Relaxed structures: R-3c IrF3(10-14) on Fm-3m BaTe(100)

2 cells of IrF3(10-14) on 3 of BaTe(100), with [1-210] along [011]; the film is strained by +2.9% and +1.6% in the plane and −1.6% along its normal. The learned potential PET-MAD placed the film on the substrate, for up to three pairs of terminations. DFT then relaxed up to 6 Å on each side of the interface, with the rest of the substrate held and the rest of the film rigid, and the same atoms of each slab alone.

The interface (18 Ba, 84 F, 28 Ir and 18 Te atoms), relaxed in r2SCAN+rVV10:
148
Lattice="4.9642 0 0 0 14.8927 0 0 0 50.4" pbc="T T F"
Te 0.005 0.005 6.732
Te 0.005 4.969 6.732
Te 0.005 9.933 6.732
Ba 2.488 2.485 6.812
Ba 2.488 7.449 6.812
Ba 2.488 12.414 6.812
Ba 0.006 0.006 10.213
Te 2.486 2.488 10.233
Ba 0.006 4.97 10.213
Te 2.486 7.453 10.233
Ba 0.006 9.934 10.213
Te 2.486 12.417 10.233
Te 0 0 13.735
Ba 2.482 2.482 13.735
Te 0 4.964 13.735
Ba 2.482 7.446 13.735
Te 0 9.928 13.735
Ba 2.482 12.411 13.735
Ba 0 0 17.245
Te 2.482 2.482 17.245
Ba 0 4.964 17.245
Te 2.482 7.446 17.245
Ba 0 9.928 17.245
Te 2.482 12.411 17.245
Te 4.955 4.921 20.734
Ba 2.469 7.496 20.708
Te 4.932 9.931 20.706
Ba 2.455 12.379 20.654
Ba 2.469 2.441 20.77
Te 4.933 0.002 20.853
Te 2.097 12.224 23.922
Te 2.834 7.429 24.035
Ba 0.37 5.126 24.219
Ba 4.718 10.101 24.494
Te 2.572 2.438 24.628
Ba 4.736 14.564 24.613
F 0.569 8.338 25.91
F 4.162 12.408 25.958
F 0.515 1.338 26.313
F 4.192 4.842 26.263
F 1.629 5.929 26.571
Ir 2.332 7.833 26.596
F 3.038 9.832 26.604
Ir 2.366 11.784 26.554
F 1.557 13.705 26.577
Ir 2.327 0.712 26.775
Ir 2.493 4.074 26.828
F 3.228 2.356 27.403
F 0.681 10.938 27.422
F 4.022 7.149 27.513
F 3.977 14.629 27.523
F 0.781 3.358 27.632
F 1.561 8.218 28.507
F 3.083 11.896 28.52
F 1.661 0.57 28.698
F 3.159 4.658 28.685
F 0.639 13.071 29.247
F 0.672 5.661 29.286
Ir 4.834 7.516 29.317
F 4.024 9.367 29.306
Ir 4.809 11.223 29.294
Ir 4.835 0.033 29.36
Ir 4.858 3.8 29.376
F 4.132 1.917 29.577
F 1.554 2.997 30.153
F 3.163 6.768 30.16
F 1.514 10.473 30.154
F 3.179 14.149 30.183
F 0.67 0.425 31.132
F 4.021 4.144 31.132
F 0.67 7.871 31.132
F 4.021 11.591 31.132
F 1.546 5.265 31.948
F 1.546 12.712 31.948
F 3.147 1.542 31.954
Ir 2.346 3.403 31.952
Ir 2.345 7.128 31.951
F 3.147 8.988 31.954
Ir 2.346 10.849 31.952
Ir 2.345 14.574 31.951
F 0.667 2.666 32.771
F 4.024 6.39 32.769
F 0.667 10.112 32.771
F 4.024 13.836 32.769
F 1.539 0.092 33.74
F 3.152 3.819 33.74
F 1.539 7.538 33.74
F 3.152 11.266 33.74
F 4.029 1.213 34.556
Ir 4.827 3.076 34.56
F 0.665 4.936 34.562
Ir 4.828 6.797 34.56
F 4.029 8.659 34.556
Ir 4.827 10.522 34.56
F 0.665 12.382 34.562
Ir 4.828 14.243 34.56
F 1.542 2.338 35.377
F 3.149 6.06 35.379
F 1.542 9.784 35.377
F 3.149 13.506 35.379
F 4.021 3.486 36.349
F 0.67 7.213 36.349
F 4.021 10.933 36.349
F 0.67 14.66 36.349
F 3.147 0.884 37.17
Ir 2.346 2.745 37.169
F 1.546 4.607 37.165
Ir 2.345 6.47 37.168
F 3.147 8.33 37.17
Ir 2.346 10.191 37.169
F 1.546 12.054 37.165
Ir 2.345 13.916 37.168
F 0.667 2.007 37.987
F 4.024 5.732 37.985
F 0.667 9.454 37.987
F 4.024 13.178 37.985
F 3.168 3.111 38.969
F 1.522 6.832 38.969
F 3.168 10.557 38.969
F 1.522 14.279 38.969
F 4.032 0.506 39.825
Ir 4.836 2.368 39.81
F 0.661 4.229 39.824
Ir 4.819 6.089 39.809
F 4.032 7.953 39.825
Ir 4.836 9.815 39.81
F 0.661 11.676 39.824
Ir 4.819 13.536 39.809
F 1.574 1.643 40.654
F 3.122 5.358 40.657
F 1.574 9.089 40.654
F 3.122 12.805 40.657
F 4.002 2.711 41.591
F 0.694 6.432 41.587
F 4.002 10.157 41.591
F 0.694 13.878 41.587
Ir 2.332 1.882 42.471
Ir 2.361 5.605 42.474
Ir 2.332 9.328 42.471
Ir 2.361 13.051 42.474
F 3.155 0.035 42.569
F 1.54 3.757 42.569
F 3.155 7.482 42.569
F 1.54 11.203 42.569
F 0.992 1.183 43.626
F 3.685 4.906 43.645
F 0.992 8.629 43.626
F 3.685 12.352 43.645

The strained slab of R-3c IrF3(10-14) alone (84 F and 28 Ir atoms), relaxed in r2SCAN+rVV10:
112
Lattice="4.9642 0 0 0 14.8927 0 0 0 32" pbc="T T F"
F 0.94 1.158 6.973
F 3.737 4.882 6.977
F 0.94 8.604 6.972
F 3.737 12.328 6.976
Ir 2.303 0.497 8.123
F 3.129 2.346 8.081
Ir 2.371 4.221 8.123
F 1.545 6.068 8.079
Ir 2.302 7.944 8.122
F 3.129 9.792 8.08
Ir 2.371 11.667 8.123
F 1.545 13.515 8.079
F 0.705 3.371 9.005
F 3.969 7.095 9.007
F 0.705 10.818 9.006
F 3.969 14.541 9.007
F 1.597 0.685 9.958
F 3.079 4.409 9.958
F 1.596 8.131 9.958
F 3.078 11.855 9.958
F 4.031 1.855 10.751
Ir 4.805 3.719 10.756
F 0.643 5.578 10.751
Ir 4.833 7.443 10.756
F 4.032 9.301 10.751
Ir 4.805 11.166 10.756
F 0.643 13.024 10.751
Ir 4.834 14.889 10.756
F 1.5 2.972 11.603
F 3.174 6.697 11.602
F 1.5 10.418 11.603
F 3.174 14.144 11.602
F 0.662 0.378 12.571
F 4.012 4.097 12.571
F 0.662 7.824 12.571
F 4.012 11.543 12.571
F 3.139 1.495 13.392
Ir 2.337 3.355 13.391
F 1.538 5.218 13.387
Ir 2.337 7.081 13.39
F 3.139 8.941 13.392
Ir 2.337 10.802 13.391
F 1.538 12.665 13.387
Ir 2.337 14.527 13.39
F 0.659 2.618 14.209
F 4.016 6.343 14.207
F 0.659 10.065 14.209
F 4.016 13.789 14.207
F 1.53 0.045 15.179
F 3.144 3.772 15.179
F 1.53 7.491 15.179
F 3.144 11.218 15.179
F 4.02 1.166 15.995
Ir 4.819 3.028 15.999
F 0.657 4.889 16.001
Ir 4.819 6.75 15.999
F 4.02 8.612 15.995
Ir 4.819 10.475 15.999
F 0.657 12.335 16.001
Ir 4.819 14.196 15.999
F 1.534 2.29 16.816
F 3.141 6.012 16.818
F 1.534 9.737 16.816
F 3.141 13.459 16.818
F 4.012 3.439 17.788
F 0.662 7.166 17.788
F 4.012 10.885 17.788
F 0.662 14.613 17.788
F 3.139 0.837 18.609
Ir 2.337 2.697 18.608
F 1.538 4.56 18.604
Ir 2.337 6.423 18.607
F 3.139 8.283 18.609
Ir 2.337 10.144 18.608
F 1.538 12.006 18.604
Ir 2.337 13.869 18.607
F 0.659 1.96 19.426
F 4.016 5.684 19.424
F 0.659 9.406 19.426
F 4.016 13.131 19.424
F 3.16 3.064 20.407
F 1.514 6.785 20.408
F 3.16 10.51 20.407
F 1.514 14.232 20.408
Ir 4.828 2.321 21.249
Ir 4.81 6.042 21.248
Ir 4.828 9.767 21.249
Ir 4.81 13.488 21.248
F 4.024 0.459 21.264
F 0.653 4.182 21.263
F 4.024 7.906 21.264
F 0.653 11.629 21.263
F 1.566 1.595 22.093
F 3.114 5.311 22.096
F 1.566 9.042 22.093
F 3.114 12.758 22.096
F 3.993 2.663 23.03
F 0.686 6.384 23.026
F 3.993 10.11 23.03
F 0.686 13.831 23.026
Ir 2.324 1.835 23.91
Ir 2.352 5.558 23.913
Ir 2.324 9.281 23.91
Ir 2.352 13.004 23.913
F 1.531 3.71 24.008
F 3.147 7.434 24.008
F 1.531 11.156 24.008
F 3.147 14.881 24.008
F 0.984 1.136 25.065
F 3.677 4.859 25.084
F 0.984 8.582 25.065
F 3.677 12.305 25.084

The interface (18 Ba, 84 F, 28 Ir and 18 Te atoms), relaxed in r2SCAN+rVV10:
148
Lattice="4.9642 0 0 0 14.8927 0 0 0 51.2" pbc="T T F"
Te 0.005 0.005 6.695
Te 0.005 4.969 6.695
Te 0.005 9.933 6.695
Ba 2.488 2.485 6.774
Ba 2.488 7.449 6.774
Ba 2.488 12.414 6.774
Ba 0.006 0.006 10.176
Te 2.486 2.488 10.196
Ba 0.006 4.97 10.176
Te 2.486 7.453 10.196
Ba 0.006 9.934 10.176
Te 2.486 12.417 10.196
Te 0 0 13.698
Ba 2.482 2.482 13.698
Te 0 4.964 13.698
Ba 2.482 7.446 13.698
Te 0 9.928 13.698
Ba 2.482 12.411 13.698
Ba 0 0 17.208
Te 2.482 2.482 17.208
Ba 0 4.964 17.208
Te 2.482 7.446 17.208
Ba 0 9.928 17.208
Te 2.482 12.411 17.208
Te 0.081 4.799 20.565
Te 4.952 9.948 20.62
Ba 2.379 7.55 20.7
Ba 2.495 12.273 20.708
Te 0.045 14.777 20.791
Ba 2.544 2.304 20.973
Te 4.684 6.301 22.815
Te 2.954 11.259 24.169
Te 2.951 2.414 24.318
Ba 0.015 14.241 24.382
Ba 0.533 9.21 25.09
F 2.082 6.714 25.227
F 2.354 14.109 25.325
Ba 0.53 4.541 25.619
F 4.574 7.146 26.011
F 4.657 0.34 26.544
Ir 3.052 10.771 26.697
Ir 2.759 2.957 26.834
F 2.315 8.82 26.893
F 3.956 12.552 26.947
F 3.447 4.93 27.045
Ir 2.914 6.866 27.027
F 2.055 1.158 27.225
Ir 3.031 14.331 27.201
F 4.796 2.695 27.897
F 1.202 6.191 27.857
F 4.824 9.841 27.851
F 1.357 13.46 27.92
F 2.312 10.845 28.736
F 2.212 3.462 28.806
F 3.771 7.192 28.84
F 3.803 14.674 29.008
F 1.37 8.343 29.64
Ir 0.632 10.22 29.649
Ir 0.568 2.807 29.703
F 4.701 4.657 29.692
Ir 0.504 6.516 29.705
F 4.772 12.065 29.664
Ir 0.561 13.931 29.718
F 1.326 0.926 29.754
F 3.859 2.058 30.531
F 2.189 5.779 30.534
F 3.918 9.5 30.539
F 2.238 13.169 30.531
F 1.376 3.177 31.502
F 4.726 6.896 31.502
F 1.376 10.624 31.502
F 4.726 14.343 31.502
F 2.252 0.571 32.318
Ir 3.05 2.434 32.322
F 3.852 4.294 32.324
Ir 3.051 6.155 32.322
F 2.252 8.018 32.318
Ir 3.05 9.88 32.322
F 3.852 11.741 32.324
Ir 3.051 13.601 32.322
F 4.73 1.696 33.139
F 1.372 5.418 33.141
F 4.73 9.142 33.139
F 1.372 12.864 33.141
F 2.244 2.844 34.11
F 3.858 6.571 34.111
F 2.244 10.291 34.11
F 3.858 14.018 34.111
F 1.37 0.242 34.932
Ir 0.569 2.103 34.931
F 4.734 3.965 34.926
Ir 0.568 5.828 34.93
F 1.37 7.688 34.932
Ir 0.569 9.549 34.931
F 4.734 11.412 34.926
Ir 0.568 13.274 34.93
F 3.854 1.365 35.749
F 2.248 5.09 35.747
F 3.854 8.812 35.749
F 2.248 12.536 35.747
F 1.376 2.519 36.719
F 4.726 6.238 36.719
F 1.376 9.966 36.719
F 4.726 13.685 36.719
Ir 3.05 1.776 37.538
F 3.852 3.636 37.541
Ir 3.051 5.497 37.539
F 2.252 7.359 37.535
Ir 3.05 9.222 37.538
F 3.852 11.082 37.541
Ir 3.051 12.943 37.539
F 2.252 14.806 37.535
F 4.73 1.038 38.356
F 1.372 4.76 38.358
F 4.73 8.484 38.356
F 1.372 12.206 38.358
F 2.231 2.131 39.342
F 3.856 5.889 39.334
F 2.231 9.578 39.342
F 3.856 13.335 39.334
Ir 0.553 1.381 40.178
F 4.721 3.249 40.178
Ir 0.558 5.12 40.165
F 1.367 6.971 40.162
Ir 0.553 8.827 40.178
F 4.721 10.695 40.178
Ir 0.558 12.566 40.165
F 1.367 14.417 40.162
F 3.893 0.599 41.047
F 2.194 4.341 41.016
F 3.893 8.045 41.047
F 2.194 11.788 41.016
F 4.705 5.563 41.934
F 4.705 13.009 41.934
F 1.235 1.659 42.059
F 1.235 9.105 42.059
Ir 2.996 1.084 42.775
F 3.824 2.937 42.828
Ir 3.037 4.783 42.822
Ir 2.996 8.53 42.775
F 3.824 10.383 42.828
Ir 3.037 12.23 42.822
F 2.223 6.638 42.864
F 2.223 14.084 42.864
F 1.544 3.973 43.666
F 1.544 11.419 43.666
F 3.85 5.208 44.47
F 3.85 12.654 44.47

The strained slab of R-3c IrF3(10-14) alone (84 F and 28 Ir atoms), relaxed in r2SCAN+rVV10:
112
Lattice="4.9642 0 0 0 14.8927 0 0 0 33.6" pbc="T T F"
F 2.235 6.437 7.296
F 2.236 13.884 7.296
F 4.584 0.177 8.126
F 4.583 7.623 8.126
F 2.282 1.251 8.949
F 3.867 4.977 8.887
Ir 3.066 6.839 8.935
F 2.283 8.697 8.949
F 3.867 12.424 8.886
Ir 3.066 14.286 8.935
Ir 3.085 3.103 8.971
Ir 3.085 10.55 8.971
F 4.891 2.522 9.695
F 4.891 9.969 9.695
F 1.415 6.024 9.815
F 1.416 13.471 9.815
F 2.218 3.559 10.735
F 3.904 7.275 10.742
F 2.218 11.006 10.735
F 3.904 14.721 10.742
F 1.373 0.914 11.57
Ir 0.588 2.781 11.559
F 4.749 4.632 11.562
Ir 0.579 6.49 11.567
F 1.373 8.361 11.57
Ir 0.589 10.228 11.559
F 4.748 12.078 11.562
Ir 0.579 13.936 11.567
F 3.872 2.034 12.388
F 2.245 5.717 12.398
F 3.873 9.481 12.388
F 2.245 13.164 12.398
F 1.376 3.151 13.367
F 4.726 6.871 13.366
F 1.376 10.598 13.367
F 4.726 14.317 13.366
F 2.252 0.545 14.182
Ir 3.05 2.408 14.186
F 3.852 4.268 14.188
Ir 3.051 6.129 14.187
F 2.252 7.992 14.182
Ir 3.05 9.854 14.186
F 3.852 11.715 14.188
Ir 3.051 13.575 14.187
F 4.73 1.67 15.003
F 1.372 5.392 15.005
F 4.73 9.116 15.003
F 1.372 12.838 15.005
F 2.244 2.818 15.975
F 3.858 6.546 15.975
F 2.244 10.265 15.975
F 3.858 13.992 15.975
F 1.37 0.216 16.797
Ir 0.569 2.077 16.795
F 4.734 3.939 16.791
Ir 0.568 5.802 16.794
F 1.37 7.662 16.797
Ir 0.569 9.523 16.795
F 4.734 11.386 16.791
Ir 0.568 13.248 16.794
F 3.854 1.34 17.614
F 2.248 5.064 17.612
F 3.854 8.786 17.614
F 2.248 12.51 17.612
F 1.376 2.493 18.583
F 4.726 6.212 18.583
F 1.376 9.94 18.583
F 4.726 13.659 18.583
Ir 3.05 1.75 19.403
F 3.852 3.61 19.405
Ir 3.051 5.471 19.404
F 2.252 7.334 19.399
Ir 3.05 9.196 19.403
F 3.852 11.056 19.405
Ir 3.051 12.917 19.404
F 2.252 14.78 19.399
F 4.73 1.012 20.22
F 1.372 4.734 20.222
F 4.73 8.458 20.22
F 1.372 12.18 20.222
F 2.231 2.106 21.207
F 3.856 5.863 21.199
F 2.231 9.552 21.207
F 3.856 13.309 21.199
Ir 0.553 1.355 22.043
F 4.721 3.223 22.042
Ir 0.558 5.094 22.029
F 1.367 6.945 22.027
Ir 0.553 8.801 22.043
F 4.721 10.669 22.042
Ir 0.558 12.54 22.029
F 1.367 14.391 22.027
F 3.893 0.573 22.911
F 2.194 4.315 22.88
F 3.893 8.019 22.911
F 2.194 11.762 22.88
F 4.705 5.537 23.798
F 4.705 12.983 23.798
F 1.235 1.633 23.924
F 1.235 9.08 23.924
Ir 2.996 1.058 24.639
Ir 2.996 8.504 24.639
F 3.824 2.911 24.693
Ir 3.037 4.758 24.687
F 2.223 6.612 24.728
F 3.824 10.357 24.693
Ir 3.037 12.204 24.687
F 2.223 14.058 24.728
F 1.544 3.947 25.53
F 1.544 11.394 25.53
F 3.85 5.182 26.335
F 3.85 12.628 26.335

The interface (18 Ba, 84 F, 28 Ir and 18 Te atoms), relaxed in r2SCAN+rVV10:
148
Lattice="4.9642 0 0 0 14.8927 0 0 0 51.84" pbc="T T F"
Te 0.005 0.005 6.771
Te 0.005 4.969 6.771
Te 0.005 9.933 6.771
Ba 2.488 2.485 6.851
Ba 2.488 7.449 6.851
Ba 2.488 12.414 6.851
Ba 0.006 0.006 10.252
Te 2.486 2.488 10.273
Ba 0.006 4.97 10.252
Te 2.486 7.453 10.273
Ba 0.006 9.934 10.252
Te 2.486 12.417 10.273
Te 0 0 13.774
Ba 2.482 2.482 13.774
Te 0 4.964 13.774
Ba 2.482 7.446 13.774
Te 0 9.928 13.774
Ba 2.482 12.411 13.774
Ba 0 0 17.284
Te 2.482 2.482 17.284
Ba 0 4.964 17.284
Te 2.482 7.446 17.284
Ba 0 9.928 17.284
Te 2.482 12.411 17.284
Ba 2.376 2.506 20.61
Te 4.915 5.044 20.764
Ba 2.446 7.48 20.798
Te 4.909 14.879 20.847
Te 4.931 9.931 20.921
Ba 2.442 12.426 20.904
Te 2.9 2.407 23.747
Ba 0.102 4.884 24.4
Te 2.478 7.436 24.438
Te 2.655 12.31 24.402
Ba 4.947 9.847 24.645
Ba 0.308 0.021 24.779
F 2.891 0.126 25.837
F 1.237 3.284 25.919
F 0.178 11.864 26.028
F 3.7 4.797 26.466
F 2.655 9.882 26.673
Ir 2.012 7.887 26.91
Ir 1.923 11.834 26.935
F 1.267 6.006 27.143
Ir 2.118 4.179 27.447
F 1.209 13.672 27.358
Ir 2.09 0.603 27.575
F 2.98 2.395 27.649
F 4.031 0.052 28.124
F 3.809 7.5 28.114
F 0.422 3.518 28.284
F 0.691 10.946 28.367
F 3.236 12.175 28.553
F 1.269 8.341 28.875
F 2.963 4.896 29.128
F 1.281 1.152 29.3
F 0.4 5.923 29.921
Ir 4.595 7.801 29.897
F 3.803 9.656 29.865
Ir 4.604 11.501 29.92
Ir 4.6 0.332 30.012
Ir 4.57 4.063 30.003
F 0.445 13.367 29.966
F 3.8 2.188 30.106
F 1.279 3.315 30.816
F 2.924 7.111 30.804
F 2.903 14.46 30.793
F 1.23 10.746 30.864
F 0.415 0.758 31.774
F 3.765 4.478 31.774
F 0.415 8.205 31.774
F 3.765 11.924 31.774
Ir 2.089 0.015 32.593
F 2.892 1.875 32.595
Ir 2.09 3.736 32.594
F 1.291 5.599 32.59
Ir 2.089 7.461 32.593
F 2.892 9.322 32.595
Ir 2.09 11.182 32.594
F 1.291 13.045 32.59
F 0.411 2.999 33.412
F 3.769 6.723 33.41
F 0.411 10.445 33.412
F 3.769 14.169 33.41
F 1.283 0.425 34.382
F 2.897 4.153 34.382
F 1.283 7.872 34.382
F 2.897 11.599 34.382
F 3.773 1.546 35.198
Ir 4.572 3.409 35.202
F 0.409 5.269 35.204
Ir 4.572 7.13 35.202
F 3.773 8.993 35.198
Ir 4.572 10.855 35.202
F 0.409 12.716 35.204
Ir 4.572 14.576 35.202
F 1.287 2.671 36.019
F 2.893 6.393 36.021
F 1.287 10.117 36.019
F 2.893 13.839 36.021
F 0.415 0.1 36.991
F 3.765 3.82 36.99
F 0.415 7.547 36.991
F 3.765 11.266 36.99
F 2.892 1.217 37.812
Ir 2.09 3.078 37.811
F 1.291 4.941 37.806
Ir 2.089 6.803 37.81
F 2.892 8.663 37.812
Ir 2.09 10.524 37.811
F 1.291 12.387 37.806
Ir 2.089 14.249 37.81
F 0.411 2.341 38.629
F 3.769 6.065 38.627
F 0.411 9.787 38.629
F 3.769 13.511 38.627
F 2.901 3.447 39.606
F 1.276 7.169 39.606
F 2.901 10.894 39.606
F 1.276 14.615 39.606
Ir 4.564 2.681 40.438
Ir 4.576 6.404 40.438
Ir 4.564 10.128 40.438
Ir 4.576 13.85 40.438
F 3.776 0.815 40.451
F 0.402 4.539 40.454
F 3.776 8.261 40.451
F 0.402 11.985 40.454
F 1.283 1.985 41.31
F 2.905 5.698 41.319
F 1.283 9.431 41.31
F 2.905 13.145 41.319
F 3.694 3.053 42.22
F 0.471 6.796 42.22
F 3.694 10.5 42.22
F 0.471 14.242 42.22
F 2.886 0.511 43.244
Ir 2.079 2.38 43.19
F 1.269 4.234 43.225
Ir 2.07 6.106 43.187
F 2.886 7.958 43.244
Ir 2.079 9.826 43.19
F 1.269 11.68 43.225
Ir 2.07 13.553 43.187
F 2.459 2.535 45.017
F 1.627 6.266 45.003
F 2.459 9.982 45.017
F 1.627 13.712 45.003

The strained slab of R-3c IrF3(10-14) alone (84 F and 28 Ir atoms), relaxed in r2SCAN+rVV10:
112
Lattice="4.9642 0 0 0 14.8927 0 0 0 33.6" pbc="T T F"
F 3.273 0.35 7.298
F 3.315 12.48 7.498
F 0.643 8.99 7.826
F 1.196 2.006 7.875
F 3.682 2.368 8.65
Ir 2.433 0.806 8.896
F 1.323 6.534 8.908
F 2.898 10.177 8.896
Ir 2.209 12.047 8.931
F 1.436 13.977 8.881
Ir 1.998 8.326 8.96
Ir 2.015 3.315 9.2
F 0.278 4.039 9.71
F 3.68 7.51 9.83
F 3.845 14.664 9.834
F 0.533 11.243 9.851
F 2.83 4.55 10.57
F 1.413 0.928 10.752
F 1.317 8.544 10.791
F 2.821 12.195 10.813
F 3.836 2.184 11.545
Ir 4.648 0.313 11.591
Ir 4.523 4.1 11.561
F 0.338 5.958 11.602
Ir 4.561 7.825 11.579
F 3.774 9.689 11.571
Ir 4.579 11.536 11.591
F 0.465 13.363 11.623
F 1.26 3.405 12.416
F 2.908 7.059 12.416
F 1.264 10.774 12.431
F 2.966 14.492 12.442
F 0.421 0.747 13.393
F 3.772 4.466 13.393
F 0.421 8.193 13.393
F 3.772 11.912 13.393
Ir 2.096 0.003 14.212
F 2.898 1.863 14.214
Ir 2.096 3.724 14.213
F 1.297 5.587 14.209
Ir 2.096 7.449 14.212
F 2.898 9.31 14.214
Ir 2.096 11.17 14.213
F 1.297 13.033 14.209
F 0.418 2.987 15.031
F 3.775 6.711 15.03
F 0.418 10.433 15.031
F 3.775 14.158 15.03
F 1.29 0.413 16.001
F 2.903 4.141 16.001
F 1.29 7.86 16.001
F 2.903 11.587 16.001
F 3.779 1.535 16.817
Ir 4.578 3.397 16.821
F 0.416 5.258 16.823
Ir 4.579 7.118 16.821
F 3.779 8.981 16.817
Ir 4.578 10.843 16.821
F 0.416 12.704 16.823
Ir 4.579 14.565 16.821
F 1.293 2.659 17.638
F 2.9 6.381 17.64
F 1.293 10.105 17.638
F 2.9 13.827 17.64
F 0.421 0.088 18.61
F 3.772 3.808 18.61
F 0.421 7.535 18.61
F 3.772 11.254 18.61
F 2.898 1.205 19.431
Ir 2.096 3.066 19.43
F 1.297 4.929 19.426
Ir 2.096 6.791 19.429
F 2.898 8.652 19.431
Ir 2.096 10.512 19.43
F 1.297 12.375 19.426
Ir 2.096 14.238 19.429
F 0.418 2.329 20.248
F 3.775 6.053 20.246
F 0.418 9.775 20.248
F 3.775 13.499 20.246
F 2.908 3.436 21.225
F 1.283 7.157 21.225
F 2.908 10.882 21.225
F 1.283 14.603 21.225
F 3.782 0.803 22.07
Ir 4.571 2.669 22.057
F 0.409 4.527 22.073
Ir 4.583 6.392 22.057
F 3.782 8.249 22.07
Ir 4.571 10.116 22.057
F 0.409 11.973 22.073
Ir 4.583 13.838 22.057
F 1.289 1.973 22.929
F 2.912 5.686 22.938
F 1.289 9.419 22.929
F 2.912 13.133 22.938
F 3.7 3.042 23.839
F 0.478 6.784 23.839
F 3.7 10.488 23.839
F 0.478 14.23 23.839
Ir 2.086 2.368 24.809
F 1.276 4.222 24.844
Ir 2.077 6.094 24.806
Ir 2.086 9.814 24.809
F 1.276 11.668 24.844
Ir 2.077 13.541 24.806
F 2.893 0.5 24.863
F 2.893 7.946 24.863
F 2.466 2.524 26.636
F 1.634 6.254 26.622
F 2.466 9.97 26.636
F 1.634 13.7 26.622
